Relaxed point defects in Fe3Ga (P63/mmc)

Each is one defect in a periodic cell, named by the atoms that it adds and removes. Nearby atoms may have rearranged, and its site needn't be the most stable one. Unless it was free, the lattice is the bulk crystal's, which may come from another functional.

One Fe vacancy (Fe47Ga16, net moment 120.1 μB), relaxed in r2SCAN:
63
Lattice="-2.5813 4.471 -8.4557 2.5813 -4.471 -8.4557 -5.1626 -8.942 0" pbc="T T T"
Ga -2.566 -7.449 -13.787
Fe -3.885 -5.228 -13.771
Fe -1.42 -5.112 -13.758
Fe -2.656 -2.958 -13.767
Fe -3.869 -9.757 -13.746
Fe -5.116 -7.614 -13.749
Ga -0.028 -2.957 -13.729
Fe -1.276 -0.706 -13.74
Fe -3.857 -8.241 -11.633
Ga -5.123 -5.994 -11.628
Fe -2.511 -5.998 -11.634
Fe -3.727 -3.83 -11.638
Fe -1.322 -3.719 -11.635
Ga -2.581 -1.455 -11.634
Fe -0.016 -1.315 -11.613
Fe -1.277 0.816 -11.639
Fe -2.535 -12.085 -9.505
Fe -3.87 -9.787 -9.501
Fe -1.304 -9.699 -9.482
Fe -5.146 -7.659 -9.518
Ga -2.587 -7.487 -9.517
Fe -0.075 -7.429 -9.486
Fe -6.45 -5.286 -9.507
Fe -3.862 -5.215 -9.517
Fe 1.305 -5.177 -9.513
Fe -1.44 -5.113 -9.513
Ga -5.147 -2.978 -9.467
Ga -0.036 -2.967 -9.514
Fe -2.655 -2.939 -9.522
Fe -1.321 -0.741 -9.491
Fe -4.002 -0.641 -9.495
Ga -2.61 1.514 -9.524
Ga -2.486 -10.483 -7.399
Fe -3.854 -8.257 -7.399
Fe -1.149 -8.306 -7.399
Ga -5.113 -6.035 -7.399
Fe -2.484 -6.021 -7.399
Ga 0.002 -5.894 -7.399
Fe -3.719 -3.879 -7.399
Fe -6.397 -3.823 -7.399
Fe -1.322 -3.678 -7.399
Fe 1.306 -3.628 -7.399
Ga -2.723 -1.465 -7.399
Fe -0.035 -1.322 -7.399
Fe -3.886 0.797 -7.399
Fe -1.299 0.807 -7.399
Fe -2.605 3.154 -7.399
Fe -3.87 -9.787 -5.297
Fe -5.146 -7.659 -5.28
Ga -2.587 -7.487 -5.281
Fe -3.862 -5.215 -5.28
Fe -1.44 -5.113 -5.285
Ga -0.036 -2.967 -5.284
Fe -2.655 -2.939 -5.275
Fe -1.321 -0.741 -5.306
Fe -3.857 -8.241 -3.164
Ga -5.123 -5.994 -3.17
Fe -2.511 -5.998 -3.163
Fe -3.727 -3.83 -3.16
Fe -1.322 -3.719 -3.163
Ga -2.581 -1.455 -3.163
Fe -0.016 -1.315 -3.185
Fe -1.277 0.816 -3.159

One Ga vacancy (Fe48Ga15, net moment 121.5 μB), relaxed in r2SCAN:
63
Lattice="-2.5813 4.471 -8.4557 2.5813 -4.471 -8.4557 -5.1626 -8.942 0" pbc="T T T"
Fe -3.951 -5.262 -13.858
Fe -5.197 -7.566 -13.762
Ga 0.021 -2.968 -13.758
Fe -3.89 -9.663 -13.734
Ga -2.597 -7.444 -13.744
Fe -1.386 -5.181 -13.741
Fe -2.598 -3.081 -13.741
Fe -1.267 -0.763 -13.739
Ga -5.165 -5.963 -11.665
Fe -3.908 -8.217 -11.627
Fe -2.584 -5.887 -11.642
Fe -3.808 -3.765 -11.642
Fe -1.319 -3.742 -11.637
Ga -2.589 -1.495 -11.627
Fe 0.005 -1.415 -11.644
Fe -1.223 0.712 -11.609
Fe -2.615 -12.037 -9.492
Fe -3.988 -9.659 -9.492
Fe -0.017 -7.552 -9.512
Fe -5.15 -7.479 -9.519
Ga -2.583 -7.469 -9.509
Fe -6.471 -5.192 -9.519
Fe -3.817 -5.185 -9.528
Fe -1.35 -5.202 -9.516
Fe 1.315 -5.233 -9.514
Ga -5.178 -2.973 -9.509
Fe -2.598 -3.039 -9.516
Ga -0.01 -2.986 -9.522
Fe -3.967 -0.71 -9.512
Fe -1.294 -0.716 -9.514
Ga -2.56 1.503 -9.495
Fe -1.37 -9.733 -9.395
Fe -3.77 -8.34 -7.399
Fe -1.186 -8.235 -7.399
Ga 0.015 -5.953 -7.399
Ga -5.135 -5.945 -7.399
Fe -2.566 -5.908 -7.399
Fe -1.367 -3.77 -7.399
Fe -3.818 -3.739 -7.399
Fe 1.324 -3.686 -7.399
Fe -6.526 -3.565 -7.399
Ga -2.567 -1.481 -7.399
Fe 0.051 -1.482 -7.399
Fe -5.144 -1.38 -7.399
Fe -1.104 0.69 -7.399
Fe -3.808 0.782 -7.399
Fe -2.535 3.17 -7.399
Fe -3.988 -9.659 -5.306
Fe -5.15 -7.479 -5.278
Ga -2.583 -7.469 -5.289
Fe -3.817 -5.185 -5.27
Fe -1.35 -5.202 -5.282
Fe -2.598 -3.039 -5.282
Ga -0.01 -2.986 -5.275
Fe -1.294 -0.716 -5.284
Fe -3.908 -8.217 -3.171
Fe -2.584 -5.887 -3.155
Fe -3.808 -3.765 -3.155
Fe -1.319 -3.742 -3.16
Ga -2.589 -1.495 -3.171
Fe 0.005 -1.415 -3.153
Fe -1.223 0.712 -3.189
Ga -5.165 -5.963 -3.133
